Relaxed structures: Cmcm Pd3Te2(010) on Fm-3m CaO(100)

2 cells of Pd3Te2(010) on 5 of CaO(100), with [001] along [01-3]; the film is strained by −2.2% and −4.9% in the plane and +4.6% along its normal. The learned potential PET-MAD placed the film on the substrate, for up to three pairs of terminations. DFT then relaxed up to 6 Å on each side of the interface, with the rest of the substrate held and the rest of the film rigid, and the same atoms of each slab alone.

The interface (40 Ca, 40 O, 24 Pd and 16 Te atoms), relaxed in r2SCAN+rVV10:
120
Lattice="3.3892 6.7783 0 -6.7783 3.3892 0 0 0 44.8" pbc="T T F"
Ca -1.694 1.692 7.163
O -3.39 3.386 7.194
O -0.001 3.386 7.194
Ca -5.083 5.081 7.163
Ca -1.694 5.081 7.163
Ca 1.696 5.081 7.163
O -3.39 6.775 7.194
O -0.001 6.775 7.194
O 3.389 6.775 7.194
Ca -1.694 8.47 7.163
O -1.695 1.694 9.539
Ca -6.778 3.388 9.529
Ca -3.389 3.388 9.529
Ca 0.001 3.388 9.529
O -5.085 5.084 9.539
O -1.695 5.084 9.539
O 1.694 5.084 9.539
Ca -3.389 6.777 9.529
Ca 0.001 6.777 9.529
O -1.695 8.473 9.539
O 0 0 11.921
Ca -1.695 1.695 11.921
O -3.389 3.389 11.921
O 0 3.389 11.921
Ca -5.084 5.084 11.921
Ca -1.695 5.084 11.921
Ca 1.695 5.084 11.921
O -3.389 6.778 11.921
O 0 6.778 11.921
Ca -1.695 8.473 11.921
Ca 0 0 14.317
O -1.695 1.695 14.317
Ca -3.389 3.389 14.317
Ca 0 3.389 14.317
O -5.084 5.084 14.317
O -1.695 5.084 14.317
O 1.695 5.084 14.317
Ca -3.389 6.778 14.317
Ca 0 6.778 14.317
O -1.695 8.473 14.317
O 0 0 16.714
Ca -1.695 1.695 16.714
O -3.389 3.389 16.714
O 0 3.389 16.714
Ca -5.084 5.084 16.714
Ca -1.695 5.084 16.714
Ca 1.695 5.084 16.714
O -3.389 6.778 16.714
O 0 6.778 16.714
Ca -1.695 8.473 16.714
Ca 0 0 19.11
O -1.695 1.695 19.11
Ca -3.389 3.389 19.11
Ca 0 3.389 19.11
O -5.084 5.084 19.11
O -1.695 5.084 19.11
O 1.695 5.084 19.11
Ca -3.389 6.778 19.11
Ca 0 6.778 19.11
O -1.695 8.473 19.11
Ca -1.694 1.687 21.491
O -6.774 3.39 21.499
O -3.394 3.399 21.497
O 0.011 3.398 21.524
Ca -5.086 5.088 21.492
Ca -1.687 5.075 21.497
Ca 1.691 5.091 21.508
O -3.395 6.77 21.506
O 0.002 6.758 21.517
Ca -1.69 8.468 21.476
O -1.685 1.683 23.768
O -1.714 5.049 23.845
O -5.106 5.102 23.848
Ca -3.319 6.799 23.85
O -1.692 8.466 23.756
Ca 0.009 0.021 23.881
Ca -3.422 3.307 23.863
Ca -0.039 3.375 23.92
O 1.716 5.107 23.881
Ca 0.019 6.821 23.951
Pd -4.958 5.394 26.046
Pd -2.078 4.739 26.103
Pd 2.147 4.969 26.12
Pd -0.576 6.875 27.031
Te -2.948 2.458 27.218
Te -6.55 3.599 27.244
Te 0.104 4.386 27.546
Te -3.187 6.636 27.537
Pd -4.183 4.333 28.636
Pd -0.84 2.205 28.806
Pd 1.48 6.467 28.765
Pd -1.888 8.628 28.845
Pd 0.201 4.599 30.306
Pd -3.152 6.321 30.305
Te -2.335 3.747 30.752
Te -5.712 5.455 30.799
Te -0.584 7.163 30.776
Te -3.95 8.844 30.844
Pd -1.461 1.202 31.393
Pd -4.864 2.957 31.405
Pd -0.32 3.359 32.915
Pd -3.709 5.054 32.915
Pd 0.92 5.815 32.918
Pd -2.469 7.51 32.918
Te -1.389 1.195 34.085
Te -4.778 2.89 34.085
Te -1.392 5.434 34.23
Te -4.782 7.128 34.23
Pd -2.457 3.298 35.404
Pd -5.846 4.993 35.404
Pd -0.321 7.564 35.405
Pd -3.711 9.258 35.405
Pd -1.38 5.429 36.898
Pd -4.77 7.124 36.898
Te -0.528 2.905 37.597
Te -3.917 4.6 37.597
Te 1.149 6.259 37.614
Te -2.24 7.954 37.614
Pd -3.08 2.038 37.744
Pd -6.469 3.732 37.744

The strained slab of Cmcm Pd3Te2(010) alone (24 Pd and 16 Te atoms), relaxed in r2SCAN+rVV10:
40
Lattice="3.3892 6.7783 0 -6.7783 3.3892 0 0 0 25.6" pbc="T T F"
Pd -1.916 4.091 7.19
Pd -5.325 5.777 7.218
Pd -0.693 6.574 7.211
Pd -4.073 8.244 7.188
Te -2.999 1.948 8.049
Te -6.401 3.619 8.047
Te 0.395 4.492 8.248
Te -3.006 6.159 8.251
Pd -0.682 2.344 9.436
Pd -1.935 8.308 9.436
Pd -4.088 4.008 9.463
Pd 1.47 6.645 9.465
Pd 0.398 4.468 11.06
Pd -2.991 6.176 11.06
Te -2.159 3.629 11.549
Te -5.532 5.307 11.535
Te -0.439 7.018 11.539
Te -3.847 8.728 11.55
Pd -1.298 1.097 12.074
Pd -4.691 2.773 12.072
Pd -0.229 3.252 13.645
Pd -3.618 4.947 13.645
Pd 1.011 5.709 13.648
Pd -2.378 7.403 13.648
Te -1.298 1.088 14.816
Te -4.687 2.783 14.816
Te -1.302 5.327 14.96
Te -4.691 7.022 14.96
Pd -2.366 3.192 16.134
Pd -5.755 4.886 16.134
Pd -0.231 7.457 16.134
Pd -3.62 9.152 16.134
Pd -1.29 5.323 17.628
Pd -4.679 7.017 17.628
Te -0.437 2.799 18.327
Te -3.826 4.493 18.327
Te 1.24 6.152 18.344
Te -2.149 7.847 18.344
Pd -2.989 1.931 18.474
Pd -6.378 3.625 18.474

The interface (40 Ca, 40 O, 24 Pd and 16 Te atoms), relaxed in r2SCAN+rVV10:
120
Lattice="3.3892 6.7783 0 -6.7783 3.3892 0 0 0 44.8" pbc="T T F"
Ca -1.694 1.692 6.991
O -3.39 3.386 7.022
O -0.001 3.386 7.022
Ca -5.083 5.081 6.991
Ca -1.694 5.081 6.991
Ca 1.696 5.081 6.991
O -3.39 6.775 7.022
O -0.001 6.775 7.022
O 3.389 6.775 7.022
Ca -1.694 8.47 6.991
O -1.695 1.694 9.367
Ca -6.778 3.388 9.357
Ca -3.389 3.388 9.357
Ca 0.001 3.388 9.357
O -5.085 5.084 9.367
O -1.695 5.084 9.367
O 1.694 5.084 9.367
Ca -3.389 6.777 9.357
Ca 0.001 6.777 9.357
O -1.695 8.473 9.367
O 0 0 11.749
Ca -1.695 1.695 11.749
O -3.389 3.389 11.749
O 0 3.389 11.749
Ca -5.084 5.084 11.749
Ca -1.695 5.084 11.749
Ca 1.695 5.084 11.749
O -3.389 6.778 11.749
O 0 6.778 11.749
Ca -1.695 8.473 11.749
Ca 0 0 14.145
O -1.695 1.695 14.145
Ca -3.389 3.389 14.145
Ca 0 3.389 14.145
O -5.084 5.084 14.145
O -1.695 5.084 14.145
O 1.695 5.084 14.145
Ca -3.389 6.778 14.145
Ca 0 6.778 14.145
O -1.695 8.473 14.145
O 0 0 16.542
Ca -1.695 1.695 16.542
O -3.389 3.389 16.542
O 0 3.389 16.542
Ca -5.084 5.084 16.542
Ca -1.695 5.084 16.542
Ca 1.695 5.084 16.542
O -3.389 6.778 16.542
O 0 6.778 16.542
Ca -1.695 8.473 16.542
Ca 0 0 18.939
O -1.695 1.695 18.939
Ca -3.389 3.389 18.939
Ca 0 3.389 18.939
O -5.084 5.084 18.939
O -1.695 5.084 18.939
O 1.695 5.084 18.939
Ca -3.389 6.778 18.939
Ca 0 6.778 18.939
O -1.695 8.473 18.939
Ca -1.699 1.696 21.32
O -3.387 3.388 21.335
O 0.014 3.399 21.34
Ca -5.075 5.076 21.32
Ca -1.696 5.076 21.321
Ca 1.698 5.085 21.327
O -3.396 6.791 21.336
O 0.011 6.764 21.338
O 3.381 6.766 21.345
Ca -1.689 8.482 21.323
O -1.693 1.687 23.618
O -5.078 5.085 23.623
O -1.693 5.091 23.632
O -1.69 8.468 23.636
Ca -0.018 3.346 23.697
Ca -6.756 3.424 23.723
Ca -3.359 6.759 23.686
Ca -0.016 6.8 23.697
Ca -3.383 3.383 23.76
O 1.699 5.083 23.788
Pd 1.682 5.018 26.042
Pd -1.707 6.665 26.592
Te -0.87 4.124 26.761
Te -4.247 5.794 26.787
Te -2.565 9.23 26.843
Te 0.85 7.569 26.902
Pd 0.007 1.609 27.44
Pd -3.413 3.291 27.409
Pd 1.14 3.886 28.636
Pd 2.369 6.293 28.906
Pd -2.379 5.373 28.984
Pd -1.065 7.878 29.006
Te 0.071 1.736 30.136
Te -3.422 3.232 30.187
Te 0.007 5.769 30.226
Te -3.435 7.496 30.221
Pd -2.231 1.125 31.411
Pd -5.792 2.911 31.415
Pd -1.165 3.679 31.491
Pd -4.423 5.317 31.492
Pd -0.006 5.814 33.014
Pd -3.396 7.508 33.014
Te 0.845 3.277 33.545
Te -2.544 4.971 33.545
Te 2.534 6.655 33.545
Te -0.856 8.35 33.545
Pd -1.701 2.423 34.054
Pd -5.09 4.118 34.054
Pd -0.615 4.598 35.592
Pd -4.004 6.292 35.592
Pd 0.598 7.034 35.592
Pd -2.791 8.729 35.592
Te -1.687 2.418 36.774
Te -5.076 4.113 36.774
Te 1.687 4.975 37.057
Te -1.703 6.669 37.057
Pd -0.6 0.354 37.827
Pd -3.989 2.048 37.827
Pd 0.62 2.794 37.819
Pd -2.769 4.489 37.819

The strained slab of Cmcm Pd3Te2(010) alone (24 Pd and 16 Te atoms), relaxed in r2SCAN+rVV10:
40
Lattice="3.3892 6.7783 0 -6.7783 3.3892 0 0 0 25.6" pbc="T T F"
Te -2.609 9.611 6.883
Te -4.397 6.058 7.603
Te -0.698 4.266 7.774
Pd 1.704 5.329 7.777
Pd -2.014 7.194 7.82
Te 0.653 7.811 7.765
Pd -0.118 1.674 8.277
Pd -3.901 3.581 8.52
Pd -3.026 9.324 9.502
Pd -1.938 5.336 9.829
Pd 1.165 3.574 9.924
Pd -0.642 7.933 10.11
Te -0.103 1.325 10.955
Te -3.303 3.45 11.122
Te 0.297 5.73 11.223
Te -3.248 7.277 11.165
Pd -0.924 3.638 12.33
Pd -2.218 9.499 12.324
Pd -4.733 5.366 12.377
Pd -2.318 1.24 12.454
Pd 0.007 5.78 13.934
Pd -3.382 7.474 13.934
Te 0.859 3.243 14.465
Te -2.531 4.937 14.465
Te 2.547 6.621 14.465
Te -0.842 8.316 14.465
Pd -1.687 2.389 14.974
Pd -5.076 4.084 14.974
Pd -0.601 4.564 16.511
Pd -3.99 6.258 16.511
Pd 0.612 7 16.512
Pd -2.777 8.695 16.512
Te -1.673 2.385 17.694
Te -5.062 4.079 17.694
Te 1.7 4.941 17.977
Te -1.689 6.635 17.977
Pd -0.587 0.32 18.747
Pd -3.976 2.014 18.747
Pd 0.634 2.76 18.739
Pd -2.756 4.455 18.739

The interface (40 Ca, 40 O, 24 Pd and 16 Te atoms), relaxed in r2SCAN+rVV10:
120
Lattice="3.3892 6.7783 0 -6.7783 3.3892 0 0 0 48" pbc="T T F"
Ca -1.694 1.692 7.326
Ca -5.083 5.081 7.326
Ca -1.694 5.081 7.326
Ca 1.696 5.081 7.326
Ca -1.694 8.47 7.326
O -3.39 3.386 7.357
O -0.001 3.386 7.357
O -3.39 6.775 7.357
O -0.001 6.775 7.357
O 3.389 6.775 7.357
O -1.695 1.694 9.702
Ca -6.778 3.388 9.692
Ca -3.389 3.388 9.692
Ca 0.001 3.388 9.692
O -5.085 5.084 9.702
O -1.695 5.084 9.702
O 1.694 5.084 9.702
Ca -3.389 6.777 9.692
Ca 0.001 6.777 9.692
O -1.695 8.473 9.702
O 0 0 12.084
Ca -1.695 1.695 12.084
O -3.389 3.389 12.084
O 0 3.389 12.084
Ca -5.084 5.084 12.084
Ca -1.695 5.084 12.084
Ca 1.695 5.084 12.084
O -3.389 6.778 12.084
O 0 6.778 12.084
Ca -1.695 8.473 12.084
Ca 0 0 14.48
O -1.695 1.695 14.48
Ca -3.389 3.389 14.48
Ca 0 3.389 14.48
O -5.084 5.084 14.48
O -1.695 5.084 14.48
O 1.695 5.084 14.48
Ca -3.389 6.778 14.48
Ca 0 6.778 14.48
O -1.695 8.473 14.48
O 0 0 16.877
Ca -1.695 1.695 16.877
O -3.389 3.389 16.877
O 0 3.389 16.877
Ca -5.084 5.084 16.877
Ca -1.695 5.084 16.877
Ca 1.695 5.084 16.877
O -3.389 6.778 16.877
O 0 6.778 16.877
Ca -1.695 8.473 16.877
Ca 0 0 19.273
O -1.695 1.695 19.273
Ca -3.389 3.389 19.273
Ca 0 3.389 19.273
O -5.084 5.084 19.273
O -1.695 5.084 19.273
O 1.695 5.084 19.273
Ca -3.389 6.778 19.273
Ca 0 6.778 19.273
O -1.695 8.473 19.273
Ca -1.69 1.7 21.662
O -3.392 3.387 21.678
O 0.003 3.392 21.677
Ca -5.084 5.083 21.672
Ca -1.699 5.078 21.661
Ca 1.698 5.079 21.658
O -3.389 6.78 21.675
O 0 6.778 21.655
O 3.389 6.776 21.676
Ca -1.699 8.478 21.658
Ca -0.002 0.013 24.047
O -1.69 1.7 23.989
O -5.084 5.083 24.004
O -1.699 5.079 23.988
O 1.692 5.086 23.994
Ca -3.389 6.764 24.044
Ca 0 6.779 23.986
O -1.691 8.47 23.995
Ca -3.385 3.389 24.052
Ca -0.003 3.39 24.053
Te -3.337 8.432 27.135
Te 0.048 6.724 27.199
Pd 1.148 4.662 28.573
Pd -2.259 6.356 28.569
Pd 2.354 7.105 28.569
Pd -1.044 8.793 28.573
Pd 0.031 2.504 30.168
Pd -3.352 4.191 30.167
Te -2.493 1.661 30.422
Te -5.881 3.363 30.415
Te -0.817 5.028 30.42
Te -4.206 6.715 30.417
Pd 1.725 5.891 31.162
Pd -1.673 7.589 31.162
Pd -0.506 1.228 32.747
Pd -3.89 2.919 32.748
Pd -2.652 5.384 32.748
Pd 0.731 3.694 32.75
Te 1.807 5.85 33.827
Te -1.582 7.544 33.827
Te -1.583 3.306 34.05
Te -4.972 5.001 34.05
Pd -0.506 5.457 35.132
Pd -3.896 7.151 35.132
Pd 0.729 7.932 35.134
Pd -2.66 9.627 35.134
Pd -1.594 3.312 36.699
Pd -4.983 5.007 36.699
Te -0.754 0.745 37.424
Te -4.143 2.439 37.424
Te 0.962 4.179 37.426
Te -2.428 5.874 37.426
Pd 0.102 6.699 37.631
Pd -3.287 8.393 37.631
Pd -2.189 2.103 39.249
Pd -5.579 3.798 39.249
Pd -0.985 4.526 39.255
Pd -4.374 6.22 39.255
Te 0.105 2.462 40.693
Te -3.284 4.157 40.693

The strained slab of Cmcm Pd3Te2(010) alone (24 Pd and 16 Te atoms), relaxed in r2SCAN+rVV10:
40
Lattice="3.3892 6.7783 0 -6.7783 3.3892 0 0 0 26.88" pbc="T T F"
Te 0.093 6.716 6.626
Te -3.303 8.397 6.615
Pd 1.181 4.646 8.058
Pd -2.214 6.344 8.057
Pd 2.399 7.065 8.058
Pd -1.01 8.771 8.056
Pd 0.104 2.465 9.649
Pd -3.317 4.175 9.642
Te -2.441 1.652 9.866
Te -5.844 3.315 9.92
Te -0.775 4.982 9.873
Te -4.146 6.711 9.912
Pd 1.736 5.883 10.655
Pd -1.561 7.532 10.655
Pd -0.509 1.227 12.229
Pd -3.913 2.93 12.226
Pd 0.721 3.696 12.227
Pd -2.682 5.398 12.224
Te 1.792 5.854 13.313
Te -1.597 7.549 13.313
Te -1.598 3.311 13.536
Te -4.987 5.006 13.536
Pd -0.522 5.461 14.618
Pd -3.911 7.156 14.618
Pd 0.714 7.937 14.62
Pd -2.675 9.632 14.62
Pd -1.609 3.317 16.185
Pd -4.998 5.011 16.185
Te -0.769 0.749 16.91
Te -4.159 2.444 16.91
Te 0.946 4.184 16.913
Te -2.443 5.878 16.913
Pd 0.087 6.704 17.117
Pd -3.302 8.398 17.117
Pd -2.205 2.108 18.735
Pd -5.594 3.803 18.735
Pd -1 4.53 18.741
Pd -4.389 6.225 18.741
Te 0.09 2.467 20.179
Te -3.299 4.162 20.179
